Relaxed structures: IrSi on InAlAs2(110)

The contact is strained to fit the semiconductor's face, in one or more orientations, and the learned potential PET-MAD chose the terminations. DFT then relaxed each cell, with the semiconductor's middle held.

A periodic cell with two interfaces (Al28As52In24Ir48Si48), relaxed in r2SCAN:
200
Lattice="0 5.9013 0 -16.6225 0 0 -3.7889 2.9122 41.1189" pbc="T T T"
As -14.545 1.348 1.039
As -10.389 1.348 1.039
As -6.233 1.348 1.039
As -2.078 1.348 1.039
Al -16.622 5.901 1.039
Al -12.467 5.901 1.039
Al -8.311 5.901 1.039
Al -4.156 5.901 1.039
In -14.545 2.951 3.117
In -10.389 2.951 3.117
In -6.233 2.951 3.117
In -2.078 2.951 3.117
As -16.623 4.554 3.117
As -12.467 4.554 3.117
As -8.311 4.554 3.117
As -4.156 4.554 3.117
As -14.545 1.348 5.195
As -10.389 1.348 5.195
As -6.233 1.348 5.195
As -2.078 1.348 5.195
Al -16.622 5.901 5.195
Al -12.467 5.901 5.195
Al -8.311 5.901 5.195
Al -4.156 5.901 5.195
As -8.308 4.532 7.242
In -10.39 2.934 7.302
In -2.094 2.916 7.314
In -14.548 2.96 7.275
In -6.201 2.964 7.273
As -16.648 4.536 7.26
As -12.459 4.547 7.272
As -4.13 4.565 7.284
As -14.562 1.278 9.308
As -6.187 1.319 9.323
Al -16.677 5.907 9.312
Al -12.449 5.897 9.343
Al -8.27 5.933 9.264
As -10.373 1.327 9.401
Al -4.125 5.869 9.393
As -2.094 1.389 9.469
As -8.289 4.518 11.233
In -14.612 2.911 11.31
In -6.257 2.843 11.432
As -12.491 4.489 11.354
As -16.617 4.605 11.369
In -10.366 2.93 11.491
As -4.193 4.511 11.474
In -2.051 2.961 11.647
Al -8.147 4.724 13.63
Al -16.368 5.628 13.604
Al -13.016 4.536 13.744
Al -4.65 5.575 13.657
As -5.988 1.695 13.802
As -14.438 2.494 13.939
As -1.316 1.758 13.978
As -9.639 2.508 14.081
Ir -6.634 5.468 15.349
Ir -14.975 4.673 15.372
Si -16.911 3.179 15.647
Si -5.66 3.247 15.599
Si -11.246 3.152 15.705
Ir -9.419 4.739 15.675
Ir -17.717 5.395 15.653
Si -13.99 6.864 15.683
Si -8.576 6.937 15.69
Si -2.918 6.986 15.658
Ir -3.827 4.817 15.755
Ir -12.155 5.329 15.791
Ir -6.74 1.871 17.221
Si -7.656 4.097 17.224
Ir -12.274 1.825 17.312
Ir -15.064 2.376 17.255
Ir -3.954 2.421 17.257
Si -13.285 4.003 17.349
Si -16.006 6.041 17.255
Si -4.959 6.141 17.316
Ir -17.797 1.814 17.407
Ir -9.475 2.433 17.412
Si -2.101 4.018 17.366
Si -10.411 6.143 17.375
Si -5.733 3.148 19.022
Ir -15.008 4.766 18.985
Ir -3.933 4.772 18.964
Ir -12.243 5.372 18.982
Ir -6.686 5.38 18.961
Si -2.958 6.968 19.037
Si -16.79 3.17 19.109
Si -11.246 3.189 19.056
Ir -9.442 4.788 19.076
Ir -17.771 5.36 19.091
Si -14.058 6.995 19.05
Si -8.469 6.979 19.102
Ir -12.213 1.834 20.727
Ir -3.912 2.407 20.726
Si -7.649 4.044 20.735
Si -15.973 6.113 20.749
Ir -17.76 1.834 20.795
Ir -6.666 1.833 20.754
Ir -14.981 2.42 20.779
Ir -9.439 2.419 20.786
Si -2.153 4.032 20.786
Si -13.183 4.058 20.759
Si -10.439 6.12 20.776
Si -4.875 6.076 20.752
Si -11.268 3.139 22.497
Si -16.807 3.167 22.501
Si -5.713 3.166 22.473
Ir -15.009 4.795 22.458
Ir -9.478 4.791 22.499
Ir -3.935 4.769 22.528
Ir -17.794 5.367 22.511
Ir -12.229 5.369 22.515
Ir -6.711 5.365 22.458
Si -13.987 6.978 22.464
Si -8.498 7.002 22.513
Si -2.978 7.002 22.484
Ir -15.007 2.43 24.139
Si -15.962 6.139 24.13
Ir -6.714 1.831 24.174
Si -18.757 4.005 24.188
Si -13.192 4.027 24.198
Si -7.673 4.029 24.151
Si -10.412 6.11 24.226
Si -4.915 6.119 24.201
Ir -17.773 1.805 24.274
Ir -12.219 1.834 24.28
Ir -9.465 2.439 24.292
Ir -3.932 2.405 24.261
Ir -14.958 4.784 25.826
Ir -6.671 5.378 25.844
Si -11.196 3.208 25.928
Si -5.751 3.175 25.901
Ir -17.682 5.297 25.926
Si -2.876 6.915 25.856
Si -14.066 6.999 25.89
Si -16.719 3.09 25.967
Ir -9.408 4.83 26.026
Ir -3.881 4.755 25.973
Ir -12.196 5.385 25.971
Si -8.486 7.052 26.024
Ir -3.981 2.325 27.433
Si -18.776 3.98 27.527
Ir -12.342 7.786 27.479
Ir -15.087 2.464 27.633
Si -7.58 3.978 27.562
Si -13.247 4.063 27.582
Si -4.892 6.093 27.587
Si -15.897 6.155 27.575
Si -10.505 6.208 27.635
Ir -17.852 7.614 27.648
Ir -6.744 7.679 27.597
Ir -9.534 2.524 27.889
As -14.872 4.708 29.218
As -6.535 5.448 29.162
As -10.182 4.651 29.426
Al -2.986 2.253 29.595
Al -11.534 2.637 29.583
Al -16.65 2.77 29.59
Al -8.05 7.652 29.618
As -18.49 4.423 29.853
In -14.21 5.872 31.583
In -5.867 5.827 31.748
As -12.068 7.447 31.735
In -10.003 5.795 31.804
As -16.231 7.544 31.778
As -3.829 7.46 31.807
In -18.311 5.983 31.94
As -7.944 7.42 32
Al -12.135 2.887 33.825
As -5.859 4.244 33.834
As -14.158 4.317 33.763
Al -16.211 2.938 33.854
Al -3.778 2.912 33.85
Al -7.968 2.974 33.923
As -18.315 4.237 33.874
As -10.066 4.231 33.876
In -18.334 5.863 35.924
In -14.178 5.863 35.924
In -10.022 5.863 35.924
In -5.867 5.863 35.924
As -16.256 7.466 35.924
As -12.1 7.466 35.924
As -7.944 7.466 35.924
As -3.789 7.466 35.924
Al -16.256 2.912 38.002
Al -12.1 2.912 38.002
Al -7.944 2.912 38.002
Al -3.789 2.912 38.002
As -18.334 4.26 38.002
As -14.178 4.26 38.002
As -10.022 4.26 38.002
As -5.867 4.26 38.002
In -18.334 5.863 40.08
In -14.178 5.863 40.08
In -10.022 5.863 40.08
In -5.867 5.863 40.08
As -16.256 7.466 40.08
As -12.1 7.466 40.08
As -7.944 7.466 40.08
As -3.789 7.466 40.08

A periodic cell with two interfaces (Al18As36In19Ir40Si38), relaxed in r2SCAN:
151
Lattice="0 5.9013 0 -12.4669 0 0 3.9163 0.0972 40.5805" pbc="T T T"
As -10.389 1.348 1.039
As -6.233 1.348 1.039
As -2.078 1.348 1.039
Al -8.311 5.901 1.039
Al -4.156 5.901 1.039
Al 0 5.901 1.039
In -10.389 2.951 3.117
In -6.233 2.951 3.117
In -2.078 2.951 3.117
As -8.311 4.554 3.117
As -4.156 4.554 3.117
As 0 4.554 3.117
As -10.389 1.348 5.194
As -6.233 1.348 5.194
As -2.078 1.348 5.194
Al -8.311 5.901 5.194
Al -4.156 5.901 5.194
Al 0 5.901 5.194
As -8.362 4.505 7.246
As -4.136 4.514 7.2
In -6.231 2.971 7.251
In -2.044 2.968 7.256
As 0.039 4.576 7.305
In -10.416 2.889 7.379
Al -8.445 0.039 9.233
As -6.266 1.172 9.153
Al 0.034 0.116 9.345
As -2.114 1.317 9.263
Al -4.163 5.756 9.304
As -10.377 1.52 9.686
As -4.124 4.142 11.204
In -6.173 2.361 11.41
In -1.713 2.71 11.455
As -0.34 4.987 11.562
As -8.557 5.127 11.603
In -9.535 1.805 12.555
Si -10.802 4.936 12.761
Si -5.306 4.699 13.206
Ir -7.013 0.518 13.291
Ir -7.622 3.628 13.314
Ir -0.977 0.756 13.368
Si -3.039 1.695 13.613
Ir -10.349 3.496 14.573
Ir -10.876 0.47 14.715
Si -6.183 2.375 14.691
Si -0.03 2.437 14.704
Si -2.34 5.267 14.704
Si -8.649 5.369 14.722
Ir -4.641 0.506 14.876
Ir -3.94 3.471 14.896
Si -9.371 1.672 16.172
Ir -7.697 3.503 16.233
Si 0.691 4.579 16.175
Ir -7.181 0.545 16.278
Ir -0.906 0.571 16.311
Ir -1.475 3.513 16.315
Si -3.074 1.626 16.379
Si -5.533 4.583 16.367
Ir 1.635 0.579 17.738
Ir -10.277 3.536 17.678
Si -6.243 2.387 17.828
Si -8.665 5.408 17.828
Ir -4.61 0.551 17.867
Si 0.019 2.46 17.861
Ir -4.011 3.506 17.918
Si -2.359 5.349 17.878
Ir -7.811 3.504 19.22
Ir -0.874 0.512 19.411
Ir -7.151 0.55 19.398
Si -3.09 1.637 19.435
Si -9.411 1.662 19.363
Si 0.865 4.54 19.43
Si -5.582 4.588 19.421
Ir -1.437 3.466 19.502
Ir -4.085 3.552 20.947
Ir -4.593 0.609 20.969
Ir 1.673 0.581 20.971
Si 0.077 2.429 21.008
Si -6.371 2.458 20.956
Si -8.593 5.368 20.993
Si -2.393 5.369 20.965
Ir -10.204 3.525 21.168
Ir -0.857 0.553 22.5
Si -3.124 1.658 22.517
Ir -1.499 3.507 22.501
Si -5.549 4.562 22.542
Ir -7.135 0.53 22.575
Si -9.365 1.596 22.602
Si 0.755 4.612 22.623
Ir -7.734 3.47 22.67
Ir -4.569 0.571 24.108
Si -6.239 2.43 24.149
Si 0.031 2.405 24.097
Ir -4.068 3.526 24.103
Si -2.388 5.39 24.054
Ir 1.678 0.551 24.238
Ir 2.198 3.508 24.226
Si -8.608 5.378 24.159
Ir -1.552 3.567 25.471
Ir -0.847 0.577 25.554
Si -2.993 1.613 25.638
Ir -7.109 0.599 25.712
Si -5.552 4.606 25.675
Si -9.313 1.657 25.761
Ir -7.726 3.541 25.769
Si 0.661 4.564 25.779
Ir -4.011 3.396 26.988
Ir -4.59 0.528 27.057
Ir 2.166 3.422 27.223
Si -2.352 5.203 27.165
Ir 1.692 0.44 27.269
Si -6.261 2.343 27.328
Al -0.16 2.408 27.282
Si -8.476 5.327 27.253
Al -5.415 4.76 28.745
Ir -7.655 3.646 28.756
As -3.867 1.905 28.987
In -0.619 5.554 29.036
As -9.64 1.923 29.076
Al 2.317 4.972 29.211
As -1.454 2.117 29.374
In -6.215 2.72 30.86
As -8.656 4.6 31.051
As -4.468 4.739 31.172
In 1.796 2.808 31.369
In -2.292 3.348 31.523
As -0.056 4.673 31.487
As -6.498 1.479 33.198
Al -8.486 5.928 33.231
Al -4.466 0.087 33.278
As -2.37 1.443 33.319
Al -0.246 0.185 33.415
As 1.898 1.333 33.439
In -6.473 3.048 35.386
In -2.317 3.048 35.386
In 1.839 3.048 35.386
As -8.551 4.651 35.386
As -4.395 4.651 35.386
As -0.239 4.651 35.386
Al -8.551 0.097 37.464
Al -4.395 0.097 37.464
Al -0.239 0.097 37.464
As -6.473 1.445 37.464
As -2.317 1.445 37.464
As 1.839 1.445 37.464
In -6.473 3.048 39.542
In -2.317 3.048 39.542
In 1.839 3.048 39.542
As -8.551 4.651 39.542
As -4.395 4.651 39.542
As -0.239 4.651 39.542

A periodic cell with two interfaces (Al24As49In22Ir50Si46), relaxed in r2SCAN:
191
Lattice="0 5.9013 0 -16.6225 0 0 -5.1228 -2.357 37.5934" pbc="T T T"
Al -16.622 0 1.039
Al -12.467 0 1.039
Al -8.311 0 1.039
Al -4.156 0 1.039
As -14.545 1.348 1.039
As -10.389 1.348 1.039
As -6.233 1.348 1.039
As -2.078 1.348 1.039
In -14.545 2.951 3.117
In -10.389 2.951 3.117
In -6.233 2.951 3.117
In -2.078 2.951 3.117
As -16.622 4.554 3.117
As -12.467 4.554 3.117
As -8.311 4.554 3.117
As -4.156 4.554 3.117
Al -16.622 0 5.194
Al -12.467 0 5.194
Al -8.311 0 5.194
Al -4.156 0 5.194
As -14.545 1.348 5.194
As -10.389 1.348 5.194
As -6.233 1.348 5.194
As -2.078 1.348 5.194
As -8.36 4.439 7.081
As -16.595 4.467 7.178
As -12.518 4.498 7.18
As -4.086 4.477 7.222
In -14.547 2.862 7.346
In -10.47 2.894 7.33
In -2.019 2.837 7.378
In -6.221 2.929 7.404
Al -8.807 -0.169 9.043
Al -16.424 -0.095 9.183
Al -12.633 -0.042 9.172
Al -3.666 -0.23 9.297
As -1.732 1.297 9.543
As -10.713 1.388 9.504
As -14.543 1.377 9.554
As -7.418 1.692 9.665
As -5.032 1.677 9.817
In -9.473 4.35 11.093
As -16.272 4.498 11.318
As -12.76 4.516 11.288
As -6.388 4.644 11.334
As -3.181 4.492 11.447
Si -18.029 1.609 12.046
Si -14.528 1.533 12.112
Si -11.034 1.598 12.06
Si -7.94 1.675 12.069
Si -4.769 1.591 12.264
Ir -17.97 3.808 12.947
Ir -14.511 3.808 12.919
Ir -16.323 0.298 13.017
Ir -12.725 0.275 13.038
Ir -11.218 3.756 13.028
Ir -3.005 0.302 13.126
Ir -4.854 3.842 13.111
Ir -9.451 0.253 13.224
Ir -7.785 3.753 13.156
Ir -6.491 0.26 13.255
Si -12.863 2.428 14.029
Si -16.237 2.481 14.003
Si -9.537 2.438 14.142
Si -3.045 2.504 14.093
Si -6.344 2.363 14.31
Si -14.528 -0.471 14.812
Si -17.915 -0.487 14.87
Si -11.17 -0.518 14.902
Si -4.723 -0.463 15.032
Si -7.995 -0.598 15.052
Ir -16.217 0.865 15.812
Ir -17.904 3.217 15.769
Ir -14.515 3.216 15.755
Ir -12.838 0.857 15.864
Ir -2.95 0.856 15.873
Ir -11.214 3.215 15.855
Ir -4.691 3.191 15.896
Ir -8.024 3.189 16.028
Ir -6.435 0.816 16.083
Ir -9.59 0.854 16.065
Si -16.207 4.556 16.772
Si -12.889 4.586 16.816
Si -2.948 4.552 16.829
Si -6.342 4.515 17.038
Si -9.662 4.579 17.019
Si -17.87 1.6 17.606
Si -14.511 1.597 17.596
Si -4.638 1.574 17.712
Si -11.281 1.654 17.689
Si -8.06 1.588 17.903
Ir -16.164 0.249 18.612
Ir -2.905 0.262 18.635
Ir -17.864 3.79 18.568
Ir -14.448 3.786 18.576
Ir -4.579 3.791 18.641
Ir -12.852 0.238 18.731
Ir -11.377 3.757 18.729
Ir -6.317 0.264 18.805
Ir -8.099 3.805 18.806
Ir -9.815 0.23 18.895
Si -16.197 2.448 19.548
Si -2.908 2.436 19.612
Si -6.288 2.508 19.68
Si -12.955 2.355 19.777
Si -9.723 2.426 19.862
Si -17.878 -0.469 20.386
Si -14.558 -0.54 20.421
Si -4.592 -0.496 20.434
Si -11.367 -0.631 20.641
Si -8.015 -0.424 20.603
Ir -17.878 3.217 21.333
Ir -2.935 0.838 21.432
Ir -16.171 0.867 21.42
Ir -14.611 3.205 21.417
Ir -4.566 3.207 21.394
Ir -6.232 0.876 21.545
Ir -7.966 3.231 21.533
Ir -12.999 0.793 21.626
Ir -11.37 3.139 21.633
Ir -9.783 0.794 21.692
Si -16.249 -1.281 22.348
Si -19.539 -1.33 22.411
Si -6.247 -1.318 22.404
Si -13.028 -1.404 22.612
Si -9.642 4.449 22.626
Si -17.774 1.675 23.149
Si -8.035 1.578 23.181
Si -4.635 1.564 23.274
Si -14.598 1.691 23.296
Si -11.315 1.462 23.594
Ir -4.723 3.85 24.13
Ir -17.771 3.887 24.112
Ir -19.393 0.358 24.202
Ir -16.202 0.298 24.312
Ir -7.615 3.632 24.333
Ir -14.858 3.771 24.255
Ir -6.431 0.406 24.371
Ir -11.356 3.699 24.386
Ir -13.212 0.148 24.483
Ir -9.367 0.083 24.503
Si -19.551 2.568 24.853
Al -13.138 2.438 25.526
Al -9.518 2.454 25.461
Al -16.54 2.394 25.63
Al -5.89 2.437 25.76
As -17.911 -0.491 26.014
As -11.301 -0.41 25.953
As -7.747 -0.665 26.168
As -14.81 -0.606 26.151
In -4.514 -0.578 26.292
As -17.518 2.22 28.11
As -13.403 2.265 28.148
As -9.336 2.291 28.115
As -5.25 2.316 28.21
In -19.71 0.664 28.3
In -11.358 0.672 28.414
In -15.448 0.664 28.503
In -7.31 0.695 28.498
As -19.643 -1.014 30.331
As -11.355 -1.042 30.349
Al -17.579 3.509 30.259
Al -13.407 3.508 30.284
Al -9.305 3.505 30.278
Al -5.133 3.587 30.322
As -15.49 -1.087 30.384
As -7.243 -1.052 30.387
In -19.668 0.594 32.399
In -15.512 0.594 32.399
In -11.356 0.594 32.399
In -7.201 0.594 32.399
As -17.59 2.197 32.399
As -13.434 2.197 32.399
As -9.278 2.197 32.399
As -5.123 2.197 32.399
As -19.668 -1.009 34.477
As -15.512 -1.009 34.477
As -11.356 -1.009 34.477
As -7.201 -1.009 34.477
Al -17.59 3.544 34.477
Al -13.434 3.544 34.477
Al -9.278 3.544 34.477
Al -5.123 3.544 34.477
In -19.668 0.594 36.555
In -15.512 0.594 36.555
In -11.356 0.594 36.555
In -7.201 0.594 36.555
As -17.59 2.197 36.555
As -13.434 2.197 36.555
As -9.278 2.197 36.555
As -5.123 2.197 36.555
